Relaxed crystal structures

Mg2HfO4 (P4122), relaxed in r2SCAN+rVV10:
{"group": "P4_122", "cell": {"a": 6.135, "c": 8.625}, "sites": [["Mg", "4c", 0.2524, 0.2524, 0.375], ["Mg", "4a", 0, 0.2307, 0], ["Hf", "4b", 0.5, 0.2281, 0], ["O", "8d", -0.0112, 0.2521, 0.2416], ["O", "8d", 0.5222, 0.2536, 0.2409]]}

MgZnHfO4 (P4122), relaxed in r2SCAN+rVV10:
{"group": "P4_122", "cell": {"a": 6.119, "c": 8.598}, "sites": [["Zn", "4c", 0.2523, 0.2523, 0.375], ["Mg", "4a", 0, 0.2294, 0], ["Hf", "4b", 0.5, 0.227, 0], ["O", "8d", -0.0098, 0.2511, 0.2408], ["O", "8d", 0.5241, 0.2531, 0.2413]]}

MgCdHfO4 (P4122), relaxed in r2SCAN+rVV10:
{"group": "P4_122", "cell": {"a": 6.324, "c": 8.886}, "sites": [["Cd", "4c", 0.2484, 0.2484, 0.375], ["Mg", "4a", 0, 0.2358, 0], ["Hf", "4b", 0.5, 0.2338, 0], ["O", "8d", -0.0292, 0.2531, 0.2347], ["O", "8d", 0.5317, 0.2554, 0.2341]]}

Mg5Cd3Hf4O16 (C2), relaxed in r2SCAN+rVV10:
{"group": "C2", "cell": {"a": 8.893, "b": 8.856, "c": 8.829, "beta": 90.18}, "sites": [["Mg", "2a", 0, 0.249, 0], ["Cd", "2b", 0, 0.7503, 0.5], ["Cd", "4c", 0.75, -0.0029, 0.25], ["Mg", "4c", 0.8818, 0.1167, 0.6269], ["Mg", "4c", 0.1154, 0.8819, 0.1234], ["Hf", "4c", 0.1313, 0.3635, 0.6296], ["Hf", "4c", 0.3631, 0.1303, 0.1203], ["O", "4c", 0.8657, 0.1185, 0.8715], ["O", "4c", 0.1413, 0.8862, 0.3555], ["O", "4c", 0.8872, 0.8573, 0.109], ["O", "4c", 0.1115, 0.1369, 0.6094], ["O", "4c", 0.1292, 0.3855, 0.8672], ["O", "4c", 0.8597, 0.6049, 0.356], ["O", "4c", 0.6046, 0.138, 0.1119], ["O", "4c", 0.3925, 0.8593, 0.6069]]}

Mg5Cd3Hf4O16 (C2), relaxed in r2SCAN:
{"group": "C2", "cell": {"a": 8.919, "b": 8.883, "c": 8.856, "beta": 90.18}, "sites": [["Mg", "2a", 0, 0.249, 0], ["Cd", "2b", 0, 0.7507, 0.5], ["Cd", "4c", 0.7503, -0.0027, 0.25], ["Mg", "4c", 0.8816, 0.1171, 0.6268], ["Mg", "4c", 0.1152, 0.8819, 0.1234], ["Hf", "4c", 0.1311, 0.364, 0.6297], ["Hf", "4c", 0.3632, 0.1303, 0.1203], ["O", "4c", 0.8651, 0.1184, 0.8719], ["O", "4c", 0.1419, 0.8865, 0.3556], ["O", "4c", 0.8872, 0.8569, 0.1092], ["O", "4c", 0.1114, 0.1377, 0.6098], ["O", "4c", 0.1287, 0.3858, 0.8666], ["O", "4c", 0.8599, 0.6051, 0.3556], ["O", "4c", 0.6047, 0.1378, 0.1115], ["O", "4c", 0.3926, 0.8599, 0.6066]]}

KMgHfF7 (Cmcm), relaxed in r2SCAN+rVV10:
{"group": "Cmcm", "cell": {"a": 6.475, "b": 10.521, "c": 7.918}, "sites": [["K", "4a", 0, 0, 0], ["Mg", "4c", 0, 0.3073, 0.25], ["Hf", "4c", 0, 0.6915, 0.25], ["F", "4c", 0, 0.4993, 0.25], ["F", "8g", 0.3124, 0.3521, 0.25], ["F", "8g", 0.1921, 0.1403, 0.25], ["F", "8f", 0, 0.2978, 0.0036]]}

CsMgHfF7 (Cmcm), relaxed in r2SCAN+rVV10:
{"group": "Cmcm", "cell": {"a": 6.452, "b": 11.139, "c": 8.084}, "sites": [["Cs", "4a", 0, 0, 0], ["Mg", "4c", 0, 0.3137, 0.25], ["Hf", "4c", 0, 0.6897, 0.25], ["F", "4c", 0, 0.5045, 0.25], ["F", "8g", 0.31, 0.3432, 0.25], ["F", "8g", 0.1933, 0.1466, 0.25], ["F", "8f", 0, 0.3061, 0.0014]]}

CsMgHfF7 (Cmcm), relaxed in r2SCAN+rVV10:
{"group": "Cmcm", "cell": {"a": 6.766, "b": 10.835, "c": 8.085}, "sites": [["Cs", "4a", 0, 0, 0], ["Mg", "4c", 0, 0.335, 0.25], ["Hf", "4c", 0, 0.6458, 0.25], ["F", "4c", 0, 0.8269, 0.25], ["F", "8f", 0, 0.3487, 0.0005], ["F", "8g", 0.1746, 0.4862, 0.25], ["F", "8g", 0.2008, 0.201, 0.25]]}

Mg3Cd5Hf4O16 (C2), relaxed in r2SCAN+rVV10:
{"group": "C2", "cell": {"a": 9.049, "b": 9.017, "c": 8.98, "beta": 91.02}, "sites": [["Mg", "2a", 0, 0.249, 0], ["Cd", "2b", 0, 0.7526, 0.5], ["Cd", "4c", 0.7483, -0.0057, 0.2417], ["Cd", "4c", 0.8781, 0.1195, 0.6299], ["Mg", "4c", 0.1161, 0.8792, 0.1205], ["Hf", "4c", 0.1278, 0.3696, 0.6332], ["Hf", "4c", 0.3667, 0.1289, 0.1169], ["O", "4c", 0.859, 0.1134, 0.8904], ["O", "4c", 0.1465, 0.873, 0.3506], ["O", "4c", 0.8883, 0.8538, 0.1098], ["O", "4c", 0.1215, 0.1453, 0.6247], ["O", "4c", 0.124, 0.388, 0.8673], ["O", "4c", 0.8753, 0.6055, 0.3483], ["O", "4c", 0.6035, 0.1379, 0.1097], ["O", "4c", 0.3924, 0.877, 0.6008]]}

Mg5Cd3Hf3SnO16 (P1), relaxed in r2SCAN+rVV10:
{"group": "P1", "cell": {"a": 6.268, "b": 6.269, "c": 8.831, "alpha": 89.91, "beta": 90.16, "gamma": 90.2}, "sites": [["Mg", "1a", 0.249, 0.249, 0], ["Cd", "1a", 0.7535, 0.7474, 0.5015], ["Cd", "1a", 0.7505, 0.2446, 0.2483], ["Cd", "1a", 0.2463, 0.7413, 0.7507], ["Mg", "1a", 1.0008, 0.234, 0.6288], ["Mg", "1a", 0.236, 0.9952, 0.3734], ["Mg", "1a", 0.9982, 0.7607, 0.1221], ["Mg", "1a", 0.769, 0.9954, 0.8769], ["Hf", "1a", 0.4972, 0.228, 0.6283], ["Hf", "1a", 0.2342, 0.4916, 0.3703], ["Hf", "1a", 0.4945, 0.7654, 0.1211], ["Sn", "1a", 0.7636, 0.491, 0.8789], ["O", "1a", 0.9845, 0.2507, 0.871], ["O", "1a", 0.2541, 0.9814, 0.1269], ["O", "1a", 0.0297, 0.7418, 0.3552], ["O", "1a", 0.7475, 0.0252, 0.6444], ["O", "1a", 0.7459, 0.9665, 0.1093], ["O", "1a", 0.9708, 0.7411, 0.8911], ["O", "1a", 0.2511, 0.0222, 0.6109], ["O", "1a", 0.0278, 0.2452, 0.3911], ["O", "1a", 0.518, 0.254, 0.8683], ["O", "1a", 0.2588, 0.5119, 0.1333], ["O", "1a", 0.468, 0.742, 0.3555], ["O", "1a", 0.7499, 0.4624, 0.6447], ["O", "1a", 0.7467, 0.5295, 0.1108], ["O", "1a", 0.5358, 0.738, 0.8868], ["O", "1a", 0.2556, 0.4638, 0.6061], ["O", "1a", 0.4703, 0.2483, 0.3932]]}

Mg5Cd3Hf4O16 (Pm), relaxed in r2SCAN+rVV10:
{"group": "Pm", "cell": {"a": 9.277, "b": 3.111, "c": 10.866, "beta": 89.98}, "sites": [["Cd", "1a", 0.756, 0, 0.654], ["Cd", "1a", 0.2595, 0, 0.8411], ["Cd", "1b", 0.7492, 0.5, 0.14], ["Mg", "1b", 0.2417, 0.5, 0.3646], ["Hf", "1a", 0.4219, 0, 0.1014], ["Hf", "1a", 0.9264, 0, 0.3965], ["Hf", "1a", 0.4348, 0, 0.5994], ["Hf", "1a", 0.9383, 0, 0.8931], ["Mg", "1b", 0.0888, 0.5, 0.6131], ["Mg", "1b", 0.5879, 0.5, 0.8829], ["Mg", "1b", 0.0808, 0.5, 0.1242], ["Mg", "1b", 0.5736, 0.5, 0.372], ["O", "1a", 0.2222, 0, 0.1774], ["O", "1a", 0.7214, 0, 0.3269], ["O", "1b", 0.3033, 0.5, 0.6629], ["O", "1b", 0.8047, 0.5, 0.8309], ["O", "1a", 0.1336, 0, 0.477], ["O", "1a", 0.627, 0, 0.0128], ["O", "1b", 0.3797, 0.5, 0.9682], ["O", "1b", 0.8834, 0.5, 0.5293], ["O", "1a", 0.5396, 0, 0.7666], ["O", "1a", 0.0422, 0, 0.7271], ["O", "1b", 1.0036, 0.5, 0.2971], ["O", "1b", 0.4943, 0.5, 0.2025], ["O", "1a", 0.4087, 0, 0.4113], ["O", "1a", 0.9241, 0, 0.0826], ["O", "1b", 0.0845, 0.5, 0.9342], ["O", "1b", 0.5815, 0.5, 0.5586]]}

Mg5Cd3Hf4O16 (C2), relaxed in r2SCAN+rVV10:
{"group": "I2", "cell": {"a": 8.868, "b": 8.898, "c": 17.632, "beta": 90.02}, "sites": [["Mg", "4c", 0.7485, 0, 0.1253], ["Cd", "2a", 0, 0.252, 0], ["Cd", "2b", 0, 0.2493, 0.5], ["Cd", "4c", 0.0012, 0.7507, 0.2501], ["Cd", "4c", 0.7523, 0.0012, 0.6248], ["Mg", "4c", 0.879, 0.1181, 0.3113], ["Mg", "4c", 0.8862, 0.1168, 0.8135], ["Mg", "4c", 0.1162, 0.8849, 0.0624], ["Mg", "4c", 0.1183, 0.883, 0.5625], ["Hf", "4c", 0.1303, 0.368, 0.3123], ["Hf", "4c", 0.1367, 0.3646, 0.8127], ["Hf", "4c", 0.3672, 0.13, 0.0614], ["Hf", "4c", 0.3657, 0.1392, 0.5635], ["O", "4c", 0.8604, 0.1127, 0.4294], ["O", "4c", 0.8597, 0.1125, 0.9301], ["O", "4c", 0.1425, 0.8881, 0.1804], ["O", "4c", 0.1373, 0.8891, 0.6791], ["O", "4c", 0.8795, 0.8684, 0.0597], ["O", "4c", 0.8883, 0.8565, 0.5542], ["O", "4c", 0.1079, 0.141, 0.3039], ["O", "4c", 0.1242, 0.1358, 0.8098], ["O", "4c", 0.1399, 0.3913, 0.4294], ["O", "4c", 0.1395, 0.3974, 0.9302], ["O", "4c", 0.861, 0.6064, 0.1802], ["O", "4c", 0.8606, 0.6064, 0.6794], ["O", "4c", 0.6116, 0.1256, 0.0573], ["O", "4c", 0.6069, 0.1449, 0.5547], ["O", "4c", 0.3967, 0.8606, 0.3056], ["O", "4c", 0.3846, 0.8698, 0.8065]]}
